Relaxed structures: amorphous SiO2/HfO2 with an oxide layer of 50% Bi and 50% Ti

Each slab has the added oxide between SiO2 below and HfO2 above. Learned potentials melted, quenched and relaxed it. DFT then relaxed only its middle, for up to 12 steps.

A slab (Bi4Hf24O110Si24Ti4), relaxed in r2SCAN:
166
Lattice="10.5 0 0 0 10.5 0 0 0 30" pbc="T T F"
O 3.78 10.468 5.483
O 1.109 0.936 5.562
O 6.567 9.819 5.742
O 9.047 0.356 5.773
O 8.426 7.992 5.9
Si 2.573 0.771 6.243
Si 8.095 9.594 6.274
Si 10.237 1.318 6.397
O 10.096 2.97 6.407
O 6.473 6.124 6.399
Si 5.128 10.182 6.407
O 3.135 2.263 6.581
O 8.878 5.301 6.646
Si 7.968 6.648 6.756
O 5.051 3.951 6.927
O 5.435 1.147 7.089
O 4.681 8.892 7.293
Si 4.541 2.48 7.378
Si 9.962 4.317 7.369
Si 5.628 5.337 7.55
O 0.673 5.413 7.649
O 2.347 10.496 7.679
O 8.275 9.634 7.887
O 10.433 0.871 7.952
O 2.32 7.533 8.068
O 4.578 6.407 8.157
O 7.896 7.128 8.325
Si 3.906 7.888 8.306
Si 0.96 6.769 8.543
O 10.276 7.886 8.53
O 6.603 4.826 8.748
Si 1.273 0.52 8.783
O 9.624 3.639 8.816
Si 8.754 8.41 8.839
O 4.354 2.448 8.984
O 1.896 1.799 9.56
O 4.366 8.407 9.746
O 0.915 9.911 9.898
Si 3.172 2.668 10.077
O 2.682 4.212 10.083
O 1.297 6.404 10.096
Si 9.368 3.702 10.435
Si 6.525 4.944 10.363
O 8.424 8.653 10.385
O 6.24 6.528 10.731
O 7.933 4.321 10.809
Si 2.385 5.549 10.94
Si 4.883 7.414 10.909
O 9.63 2.212 11.04
O 5.421 4.069 11.143
O 3.716 6.388 11.226
O 10.31 4.654 11.351
Si 1.066 9.75 11.507
O 3.633 2.234 11.58
Si 8.819 8.403 11.929
O 2.424 9.082 11.972
O 5.166 8.522 12.057
O 1.077 0.746 12.177
O 10.251 9.079 12.157
Si 10.334 1.765 12.455
O 1.968 5.197 12.476
O 8.895 6.949 12.575
Ti 4.951 3.132 12.658
O 6.282 2.002 12.847
Si 0.517 4.56 12.813
O 7.651 9.187 12.843
Bi 3.5 0.022 13.198
O 0.589 2.996 13.179
Si 6.166 8.64 13.299
O 9.25 1.114 13.411
O 5.273 4.664 13.782
O 6.256 7.202 13.972
O 10.468 5.244 14.162
O 5.581 9.814 14.216
Bi 7.358 0.869 14.271
O 3.853 2.229 14.372
Si 6.065 5.742 14.621
Bi 9.449 6.915 14.682
O 2.622 9.6 14.853
O 7.548 5.423 15.237
O 0.905 7.612 15.799
Si 4.308 2.191 15.918
O 5.973 2.286 15.865
O 5.29 5.973 16.077
Ti 1.858 9.006 16.308
Bi 3.152 5.711 16.362
O 3.985 0.848 16.818
O 8.44 0.835 16.859
O 3.76 3.444 16.868
O 0.742 10.376 16.899
O 8.493 3.978 17.277
Hf 7.154 5.658 17.292
O 3.285 7.83 17.285
Hf 7.25 2.403 17.395
O 8.475 7.264 17.401
Hf 9.91 0.505 18.148
O 6.12 4.126 18.236
O 3.31 5.517 18.473
Hf 4.193 0.328 18.724
O 0.36 2.311 18.713
O 5.743 6.511 18.687
O 5.792 1.754 18.773
O 0.126 5.7 18.872
Ti 4.152 7.463 18.924
O 5.244 9.069 18.857
Hf 4.185 3.686 19.003
Ti 9.279 7.251 19.033
O 10.132 9.038 18.965
O 8.423 2.038 19.086
O 8.173 5.592 19.176
O 2.54 9.818 19.168
Hf 9.305 3.893 19.269
O 3.209 1.931 19.449
O 2.626 7.397 20.161
Hf 1.486 5.733 20.348
O 7.918 7.675 20.255
Hf 1.444 2.284 20.386
O 2.573 4.051 20.38
Hf 6.576 5.572 20.427
Hf 1.164 9.066 20.362
O 7.839 0.08 20.485
Hf 6.925 1.832 20.507
Hf 6.533 9.089 20.477
O 7.804 3.779 20.713
O 0.46 0.444 20.786
O 5.22 4.025 20.773
O 5.257 0.362 20.872
O 0.105 3.869 20.879
O 0.105 7.319 20.884
O 5.301 7.329 20.94
O 1.225 2.126 22.522
O 6.478 2.126 22.528
O 1.228 5.622 22.52
O 6.477 5.627 22.528
O 1.227 9.123 22.522
O 6.481 9.123 22.526
O 3.953 2.128 22.724
O 9.198 2.127 22.716
O 3.951 5.629 22.722
O 9.2 5.629 22.715
O 3.95 9.13 22.724
O 9.202 9.127 22.716
Hf 5.066 0.378 23.015
Hf 10.315 0.378 23.004
Hf 5.067 3.88 23.013
Hf 10.315 3.878 23.002
Hf 5.064 7.38 23.014
Hf 10.316 7.378 23.003
Hf 2.479 2.127 24.108
Hf 7.732 2.125 24.11
Hf 2.478 5.625 24.108
Hf 7.734 5.628 24.109
Hf 2.477 9.127 24.11
Hf 7.734 9.124 24.11
O 1.186 0.377 24.477
O 3.626 0.378 24.539
O 6.44 0.377 24.485
O 8.881 0.376 24.531
O 1.185 3.878 24.476
O 3.627 3.878 24.536
O 6.439 3.88 24.485
O 8.88 3.878 24.528
O 1.185 7.377 24.477
O 3.624 7.378 24.537
O 6.438 7.382 24.484
O 8.882 7.376 24.533

A slab (Bi4Hf24O110Si24Ti4), relaxed in r2SCAN:
166
Lattice="10.5 0 0 0 10.5 0 0 0 29" pbc="T T F"
O 0.8 4.905 5.099
O 2.121 7.28 5.083
O 0.813 2.128 5.444
O 3.674 9.359 5.388
O 4.831 1.484 5.493
O 10.127 7.461 5.454
O 3.021 3.514 5.56
Si 0.868 6.426 5.667
O 6.137 9.443 5.723
Si 1.425 3.586 5.848
O 0.05 10.174 5.857
Si 4.831 10.38 5.967
Si 3.241 7.932 6.055
Si 4.372 2.923 6.248
O 5.405 4.219 6.233
O 4.287 6.705 6.239
Si 9.913 8.779 6.408
O 6.742 6.724 6.476
Si 0.687 0.964 6.594
O 8.355 8.876 6.638
Si 6.857 8.357 6.72
Si 5.452 5.758 6.846
O 2.126 0.716 7.337
O 1.055 6.288 7.285
O 1.073 3.748 7.423
O 2.691 8.242 7.572
O 4.603 10.493 7.559
O 10.264 1.556 7.818
O 4.023 2.496 7.791
O 0.096 8.623 7.87
Si 3.498 0.993 8.189
Si 1.317 7.613 8.175
O 6.269 8.581 8.206
O 5.309 5.519 8.453
Si 0.381 2.865 8.577
O 9.749 3.805 9.268
O 1.368 2.375 9.748
O 3.679 0.801 9.784
O 1.388 7.475 9.76
Si 6.067 8.304 9.79
Si 4.592 5.751 9.867
O 3.009 5.483 9.968
O 4.815 7.333 10.175
O 7.383 7.57 10.425
O 5.682 9.678 10.54
Si 9.867 4.373 10.784
Si 1.872 6.325 10.787
O 5.309 4.796 10.94
Si 4.611 0.285 11.018
O 0.62 5.345 11.022
O 8.534 5.223 11.083
Si 1.028 2.119 11.317
Si 7.909 6.62 11.634
O 10.248 3.062 11.707
O 0.866 0.545 11.774
O 5.468 1.379 11.822
O 2.439 2.262 12.148
O 3.488 10.193 12.082
O 2.314 6.911 12.204
Si 5.813 4.775 12.47
O 6.661 6.176 12.64
Si 2.283 0.677 12.653
O 6.697 3.471 12.714
O 8.828 7.36 12.701
Si 6.172 1.98 13.173
O 4.617 4.915 13.523
Bi 3.646 7.804 13.614
O 7.447 1.167 13.73
O 2.175 0.466 14.204
O 5.113 2.169 14.374
Ti 8.043 7.377 14.461
Bi 0.687 6.445 14.631
O 2.641 3.417 14.667
O 1.938 8.352 14.669
Si 3.647 4.63 14.811
O 2.906 6.09 14.813
O 9.495 8.289 14.994
O 6.653 8.286 15.29
O 8.256 5.92 15.419
Bi 8.325 1.788 15.566
Bi 1.904 1.778 15.811
O 4.213 8.408 16.007
O 7.189 3.568 16.088
O 4.481 4.498 16.21
O 0.818 4.897 16.19
Hf 5.396 2.538 16.32
O 3.709 0.998 16.613
Si 5.711 8.169 16.601
Ti 2.378 8.38 16.619
O 6.62 1.018 16.727
O 0.773 7.312 16.672
O 8.78 10.322 16.738
Ti 9.813 8.788 16.778
O 1.004 9.88 16.8
O 5.909 6.718 17.336
Hf 7.895 5.426 17.427
O 8.847 7.327 17.589
Ti 1.04 5.512 17.822
O 2.869 6.846 17.784
O 5.96 9.15 17.926
O 9.666 4.734 18.232
O 2.871 9.305 18.233
O 4.69 2.456 18.308
O 2.571 4.447 18.268
Hf 4.437 5.317 18.254
O 1.016 2.169 18.411
O 6.299 4.506 18.364
Hf 4.457 0.311 18.509
O 8.05 2.298 18.46
Hf 7.992 0.267 18.598
O 9.89 9.228 18.652
Hf 0.99 0.135 18.802
O 0.813 6.813 19.418
O 6.203 0.852 19.506
O 9.711 0.93 19.598
O 2.881 0.959 19.56
Hf 9.71 2.98 19.601
O 7.665 6.582 19.609
Hf 2.635 2.946 19.678
Hf 6.32 2.912 19.689
Hf 9.418 7.597 19.701
Hf 2.701 7.887 19.738
O 4.486 6.693 19.771
Hf 6.145 7.908 19.776
O 7.835 9.17 20.141
O 4.437 3.99 20.19
O 4.479 9.239 20.196
O 0.949 3.905 20.289
O 8.012 3.872 20.337
O 1.258 9.305 20.306
O 2.715 2.755 21.866
O 6.212 2.757 21.868
O 9.714 2.751 21.87
O 2.714 8.003 21.882
O 6.212 8.004 21.882
O 9.713 8 21.881
O 2.715 0.029 22.069
O 6.217 0.029 22.072
O 9.715 0.024 22.074
O 2.714 5.281 22.067
O 6.219 5.281 22.072
O 9.716 5.279 22.068
Hf 0.965 4.167 22.352
Hf 4.465 4.169 22.352
Hf 7.967 4.167 22.355
Hf 0.966 9.415 22.365
Hf 4.465 9.416 22.365
Hf 7.963 9.414 22.367
Hf 2.716 1.505 23.451
Hf 6.215 1.505 23.453
Hf 9.716 1.5 23.454
Hf 2.715 6.748 23.461
Hf 6.217 6.75 23.463
Hf 9.716 6.747 23.461
O 0.968 2.795 23.823
O 4.461 2.797 23.823
O 7.961 2.794 23.825
O 0.965 8.042 23.837
O 4.464 8.042 23.837
O 7.96 8.041 23.839
O 0.966 0.357 23.884
O 4.465 0.358 23.882
O 7.965 0.356 23.887
O 0.964 5.601 23.883
O 4.465 5.602 23.881
O 7.97 5.601 23.886

A slab (Bi4Hf24O110Si24Ti4), relaxed in r2SCAN:
166
Lattice="10.5 0 0 0 10.5 0 0 0 29" pbc="T T F"
O 8.537 1.519 5.082
O 7.627 9.33 5.118
O 7.318 6.586 5.184
O 9.685 7.836 5.314
O 0.241 3.421 5.424
O 8.149 4.062 5.356
O 1.026 5.926 5.588
Si 9.214 2.897 5.741
O 5.529 4.662 5.728
Si 8.112 7.9 5.748
Si 7.677 0.293 5.812
Si 7.079 5.138 5.918
O 2.837 4.144 5.976
O 6.146 0.677 6.246
Si 1.261 4.443 6.225
Si 0.442 7.311 6.166
O 1.574 8.473 6.432
Si 4.309 4.074 6.654
O 4.557 2.524 6.966
O 8.451 0.153 7.23
O 9.367 2.627 7.338
O 7.882 7.853 7.369
O 7.405 5.312 7.51
Si 5.653 1.527 7.565
O 10.353 6.924 7.617
O 3.285 7.091 7.73
O 0.984 4.418 7.845
Si 2.449 8.462 7.816
Si 8.473 1.536 8.098
O 4.376 4.827 8.089
O 7.002 2.208 8.168
O 3.362 9.729 8.164
Si 7.291 6.694 8.358
O 5.745 7.101 8.506
Si 4.351 6.326 8.665
O 5.103 0.805 8.896
O 1.438 8.432 9.067
Si 0.176 7.443 9.152
Si 3.637 0.27 9.323
O 2.539 1.454 9.34
Si 0.73 4.571 9.415
O 9.123 1.259 9.523
O 8.062 6.257 9.719
O 9.85 3.83 9.854
O 0.611 6.089 9.898
O 9.645 8.324 10.047
O 1.967 3.874 10.2
O 3.905 6.427 10.257
Si 9.653 2.394 10.542
Si 2.047 2.316 10.62
O 3.686 10.001 10.716
O 0.571 1.852 11.078
Si 8.027 6.07 11.367
Ti 8.783 8.796 11.578
O 8.552 2.502 11.718
O 6.882 4.97 11.658
O 7.43 7.607 11.708
O 7.947 10.415 11.655
O 3.038 2.043 11.822
Si 3.611 6.524 11.899
Bi 5.297 9.5 11.872
O 9.405 5.909 12.226
O 2.059 6.535 12.374
O 5.365 2.867 12.524
Si 8.291 1.192 12.626
O 4.45 5.302 12.608
O 4.223 7.894 12.569
Si 5.807 4.432 12.755
Si 4.109 1.943 12.991
O 9.395 8.573 13.246
O 4.475 0.383 13.326
O 9.77 0.871 13.276
O 1.583 4.202 13.566
Hf 0.569 5.924 13.598
O 7.22 1.345 13.765
O 6.568 4.433 14.204
O 3.45 2.488 14.355
Si 2.144 3.359 14.812
Si 8.812 8.335 14.769
Ti 9.97 0.676 15.005
O 7.463 7.473 14.991
O 10.236 4.886 15.124
Bi 3.097 9.403 15.073
O 1.077 10.199 15.223
O 10.032 7.429 15.297
Bi 6.743 2.597 15.444
O 1.846 6.775 15.424
O 0.989 2.343 15.463
O 8.803 9.811 15.452
O 5.048 5.9 15.706
O 8.932 2.078 15.868
Ti 6.79 5.973 15.947
O 2.689 4.184 16.084
O 3.541 0.506 16.481
O 7.7 4.334 16.478
Hf 9.675 3.892 16.609
Hf 3.31 5.967 16.632
O 3.603 8.121 16.795
Ti 0.509 7.16 16.863
Bi 1.489 1.046 17.189
O 9.692 5.958 17.658
O 6.685 6.442 17.703
O 0.638 8.688 17.841
O 5.972 2.341 18.02
O 1.684 6.123 17.986
O 0.26 2.997 18.089
O 5.668 9.716 18.332
Hf 4.511 1.023 18.361
O 2.828 2.136 18.542
O 4.167 6.213 18.676
Hf 4.133 8.355 18.704
O 2.994 10.051 18.939
O 7.888 4.623 19.595
Hf 6.14 5.986 19.563
Hf 9.263 6.124 19.575
O 7.883 0.818 19.732
O 7.968 7.697 19.729
Hf 1.257 9.356 19.738
Hf 6.863 2.635 19.773
Hf 1.353 2.838 19.772
Hf 7.031 9.538 19.828
Hf 2.136 5.963 19.942
O 0.621 0.795 20.131
O 2.718 7.917 20.115
O 5.314 1.04 20.244
O 2.756 4.175 20.166
O 0.192 4.662 20.23
O 5.48 7.9 20.24
O 5.49 4.215 20.256
O 0.147 7.61 20.274
O 1.37 2.584 21.897
O 6.618 2.589 21.877
O 1.369 6.089 21.9
O 6.616 6.093 21.879
O 1.37 9.591 21.898
O 6.615 9.6 21.875
O 4.089 2.591 22.081
O 9.343 2.586 22.084
O 4.087 6.093 22.077
O 9.344 6.09 22.087
O 4.087 9.592 22.078
O 9.343 9.589 22.082
Hf 5.206 0.842 22.359
Hf 10.461 0.838 22.379
Hf 5.205 4.343 22.36
Hf 10.458 4.338 22.382
Hf 5.204 7.844 22.358
Hf 10.459 7.84 22.381
Hf 2.625 2.588 23.479
Hf 7.866 2.587 23.465
Hf 2.625 6.09 23.48
Hf 7.866 6.091 23.466
Hf 2.625 9.59 23.48
Hf 7.866 9.591 23.464
O 6.574 0.847 23.836
O 6.573 4.344 23.833
O 6.574 7.849 23.829
O 1.33 0.842 23.856
O 3.774 0.839 23.897
O 9.016 0.837 23.898
O 1.328 4.339 23.856
O 3.772 4.342 23.894
O 9.012 4.337 23.897
O 1.329 7.841 23.857
O 3.773 7.84 23.896
O 9.014 7.841 23.899

A slab (Bi4Hf24O110Si24Ti4), relaxed in r2SCAN:
166
Lattice="10.5 0 0 0 10.5 0 0 0 29" pbc="T T F"
O 0.289 7.352 5.093
O 8.168 8.371 5.092
O 5.524 9.154 5.223
O 7.539 0.433 5.252
O 8.546 5.795 5.301
O 2.95 8.216 5.298
O 7.878 3.098 5.627
Si 9.219 7.242 5.626
Si 7.068 9.426 5.693
O 3.415 0.221 5.954
O 9.895 1.526 6.02
O 10.325 4.081 5.998
Si 1.636 7.568 6.02
Si 4.06 9.236 5.953
Si 8.265 1.59 6.129
O 1.94 2.366 6.147
Si 8.732 4.411 6.12
Si 0.412 2.685 6.563
O 2.099 6.208 6.793
Si 2.875 1.327 6.998
O 9.375 7.399 7.244
O 1.203 8.597 7.209
O 7.112 9.356 7.325
O 4.313 8.902 7.504
O 4.19 2.051 7.644
O 7.849 1.303 7.707
O 8.316 4.594 7.664
Si 10.303 8.498 8.007
O 9.588 9.929 7.957
O 1.874 0.763 8.188
O 0.317 2.795 8.192
O 5.764 4.244 8.193
O 3.12 4.274 8.218
Si 2.657 5.803 8.267
Si 8.041 10.284 8.293
Si 4.426 3.384 8.546
O 3.954 6.67 8.723
Si 7.267 4.575 8.864
Si 4.499 8.159 8.912
Si 0.992 1.72 9.203
O 6.038 8.042 9.395
O 1.561 5.951 9.461
O 10.023 7.902 9.502
O 7.831 5.955 9.595
O 7.591 10.115 9.821
O 7.449 3.388 9.926
O 4.628 2.904 10.059
O 3.732 8.936 10.114
O 10.392 1.083 10.229
O 2.036 2.483 10.172
Si 8.985 6.874 10.294
Si 6.896 8.823 10.518
Si 1.167 5.912 11.044
O 10.048 6.036 11.173
O 8.044 7.897 11.186
O 4.086 0.626 11.452
Si 4.638 2.143 11.472
Si 7.394 3.23 11.537
Si 4.262 9.537 11.529
Si 1.981 2.987 11.708
O 5.874 9.275 11.677
Si 10.002 1.464 11.797
O 1.532 4.514 11.751
O 8.815 2.544 11.906
O 2.028 6.966 11.9
O 6.164 2.2 11.99
O 7.136 4.61 12.277
O 3.476 2.894 12.36
O 0.867 2.099 12.464
O 9.567 0.218 12.692
O 3.581 8.831 12.8
Si 2.289 7.9 13.213
O 1.004 8.843 13.314
Bi 7.152 7.946 13.993
O 8.354 6.223 14.139
Ti 10.331 9.896 14.156
Bi 7.032 4.581 14.482
O 5.619 6.177 14.624
O 2.509 7.129 14.612
O 8.987 8.897 14.791
Bi 2.694 4.607 15.043
O 0.766 0.367 15.352
O 2.658 2.636 15.678
O 6.997 7.766 16.118
Ti 2.247 1.034 16.285
O 1.18 5.471 16.334
Bi 9.163 6.902 16.293
O 4.11 5.162 16.538
Ti 5.413 6.739 16.497
O 3.729 0.098 16.59
O 7.749 5.115 16.551
Ti 2.182 7.217 16.61
O 0.877 8.361 16.738
O 4.029 7.861 16.763
O 1.634 1.066 18.029
O 5.824 6.05 18.237
O 9.184 8.569 18.201
O 6.031 0.661 18.319
O 5.876 3.515 18.324
O 9.476 3.465 18.287
O 9.456 5.957 18.35
O 6.021 8.65 18.328
O 9.296 0.592 18.356
O 2.396 3.621 18.361
O 2.341 6.3 18.352
Hf 4.337 9.798 18.372
Hf 7.698 4.535 18.54
Hf 0.469 9.776 18.528
Hf 4.158 4.607 18.644
Hf 0.658 4.651 18.649
O 2.412 9.082 18.611
Hf 7.627 9.868 18.779
Hf 2.329 2.017 19.801
Hf 5.866 2.018 19.8
Hf 9.429 2.001 19.816
Hf 9.339 7.25 19.896
Hf 5.903 7.284 19.896
O 4.011 0.597 20.022
O 7.663 3.055 20.005
Hf 2.414 7.498 19.954
O 0.51 8.398 20.04
O 4.114 3.103 20.081
O 0.643 3.152 20.112
O 4.238 8.397 20.086
O 7.606 5.812 20.212
O 7.644 8.398 20.239
O 0.635 0.559 20.278
O 0.625 5.847 20.302
O 4.146 5.852 20.276
O 7.621 0.586 20.363
O 2.37 1.715 21.964
O 5.867 1.712 21.963
O 9.37 1.709 21.963
O 2.363 6.963 21.959
O 5.87 6.96 21.961
O 9.372 6.96 21.961
O 9.369 4.432 22.15
O 2.368 4.436 22.154
O 5.87 4.435 22.154
O 2.37 9.688 22.155
O 5.869 9.685 22.153
O 9.37 9.684 22.152
Hf 0.62 0.305 22.446
Hf 4.12 0.305 22.447
Hf 7.62 0.302 22.445
Hf 0.618 5.554 22.443
Hf 4.119 5.552 22.442
Hf 7.621 5.551 22.443
Hf 2.369 2.969 23.547
Hf 5.869 2.967 23.546
Hf 9.369 2.968 23.545
Hf 2.368 8.217 23.543
Hf 5.869 8.217 23.542
Hf 9.369 8.216 23.544
O 0.619 1.677 23.918
O 4.12 1.678 23.919
O 7.619 1.676 23.915
O 0.619 6.926 23.916
O 4.115 6.927 23.91
O 7.621 6.926 23.913
O 0.617 4.119 23.972
O 4.118 4.119 23.972
O 7.621 4.118 23.973
O 0.618 9.368 23.973
O 4.12 9.367 23.972
O 7.618 9.367 23.972

A slab (Bi4Hf24O110Si24Ti4), relaxed in r2SCAN:
166
Lattice="10.5 0 0 0 10.5 0 0 0 29" pbc="T T F"
O 8.62 4.161 5.07
O 0.747 5.16 5.228
O 5.714 4.137 5.262
O 2.702 7.331 5.355
O 5.277 7.773 5.542
O 3.892 2.138 5.69
Si 7.195 4.681 5.74
O 7.341 6.293 5.679
Si 10.064 4.243 5.889
Si 2.022 5.938 5.945
O 3.81 9.864 5.867
O 3.202 4.806 5.978
Si 4.367 3.67 6.112
Si 3.845 8.242 6.109
O 0.061 2.708 6.239
O 7.486 8.92 6.328
Si 6.628 7.547 6.395
O 9.301 0.423 6.508
Si 3.911 0.792 6.648
O 9.757 8.275 7.241
Si 8.727 9.537 7.159
O 7.202 4.192 7.278
O 9.688 4.899 7.341
O 1.394 6.51 7.327
Si 9.943 1.676 7.363
O 5.21 1.019 7.644
O 2.667 0.768 7.658
O 4.679 3.568 7.702
O 3.847 7.892 7.713
O 6.277 7.185 7.962
Si 0.535 7.675 8.048
Si 8.517 4.153 8.198
O 8.979 2.593 8.314
O 1.433 8.998 8.291
O 0.371 0.977 8.494
Si 5.148 2.332 8.63
O 8.257 10.079 8.609
Si 1.675 0.043 8.695
Si 4.896 7.31 8.82
O 6.48 2.7 9.511
O 4.33 5.945 9.51
O 10.334 7.346 9.531
O 8.571 4.917 9.562
O 4.073 1.948 9.776
O 5.032 8.442 9.905
O 2.221 0.207 10.228
Si 8.394 10.372 10.183
O 9.809 9.696 10.663
O 8.307 1.363 10.781
O 1.981 5.353 10.827
O 7.03 9.792 10.772
Si 3.496 0.954 10.912
Si 3.608 5.609 10.945
Si 7.117 2.443 11.012
Si 10.055 8.114 10.971
Si 8.524 4.998 11.146
Si 5.599 9.215 11.166
O 7.272 6.034 11.324
O 4.508 10.331 11.501
O 7.968 3.618 11.721
O 4.303 4.322 11.706
O 9.973 5.331 11.817
O 3.752 6.891 11.889
O 0.794 7.588 11.87
O 5.883 2.207 12.04
Si 1.01 5.957 12.013
O 8.76 7.902 11.989
O 3.262 1.929 12.209
Si 7.319 7.253 12.366
O 6.041 8.248 12.388
Si 4.517 2.952 12.582
O 1.691 5.629 13.458
O 7.194 6.607 13.826
Bi 3.807 6.421 13.956
O 4.604 3.237 14.173
O 3.222 8.311 14.543
Bi 0.906 0.998 14.772
O 7.575 3.618 15.012
O 10.103 2.733 15.088
Ti 7.679 5.37 15.081
O 2.174 2.62 15.289
O 9.374 6.014 15.255
O 0.599 8.402 15.319
Bi 0.804 4.475 15.637
Bi 9.12 8.108 15.709
O 3.31 5.129 15.988
Ti 2.259 8.666 16.012
Hf 3.872 3.208 16.074
O 2.399 0.066 16.208
O 9.773 0.448 16.162
O 6.942 1.157 16.429
Hf 8.467 2.448 16.377
O 6.687 6.001 16.458
O 2.939 7.507 17.216
O 9.749 4.279 17.301
O 4.294 1.74 17.616
O 2.103 3.754 17.675
O 9.51 7.545 17.717
O 7.363 3.681 17.761
O 4.736 4.215 17.868
Hf 6.342 0.268 18.04
O 1.189 9.317 18.038
O 8.007 9.568 18.005
O 4.612 9.699 18.049
Ti 6.38 5.334 18.124
Hf 3.134 5.666 18.112
Hf 9.97 10.482 18.11
Hf 2.782 0.345 18.298
O 8.809 1.635 18.437
O 1.062 6.034 18.4
O 0.907 1.376 18.465
Ti 9.772 5.695 18.511
O 5.086 6.596 18.63
O 7.803 6.177 18.981
Hf 1.343 3.108 19.407
O 6.307 1.635 19.529
Hf 4.609 2.897 19.459
Hf 8.271 8.123 19.52
Hf 4.49 8.279 19.536
Hf 7.949 3.008 19.553
Hf 1.139 7.896 19.554
O 2.939 1.777 19.788
O 2.898 6.99 19.831
O 9.864 4.057 19.885
O 6.397 9.111 19.95
O 6.284 4.222 20.004
O 2.992 4.318 19.96
O 2.848 9.544 19.97
O 9.855 9.478 19.96
O 9.924 6.89 20.096
O 1.131 3.06 21.636
O 4.629 3.065 21.633
O 8.138 3.06 21.635
O 1.134 8.309 21.643
O 4.633 8.314 21.641
O 8.142 8.309 21.644
O 1.13 0.337 21.839
O 4.631 0.339 21.833
O 8.134 0.336 21.837
O 1.132 5.588 21.836
O 4.634 5.592 21.828
O 8.134 5.588 21.833
Hf 2.883 4.477 22.117
Hf 6.383 4.478 22.116
Hf 9.883 4.475 22.121
Hf 2.88 9.726 22.126
Hf 6.381 9.726 22.125
Hf 9.883 9.723 22.13
Hf 1.131 1.815 23.224
Hf 4.63 1.815 23.218
Hf 8.132 1.812 23.222
Hf 1.134 7.06 23.228
Hf 4.635 7.062 23.223
Hf 8.136 7.059 23.227
O 2.882 0.669 23.648
O 6.379 0.669 23.646
O 2.88 3.11 23.592
O 6.38 3.109 23.587
O 9.881 3.108 23.597
O 2.887 5.915 23.645
O 6.384 5.915 23.644
O 9.883 5.913 23.649
O 2.882 8.358 23.6
O 6.385 8.357 23.597
O 9.886 8.356 23.606
O 9.88 0.667 23.652
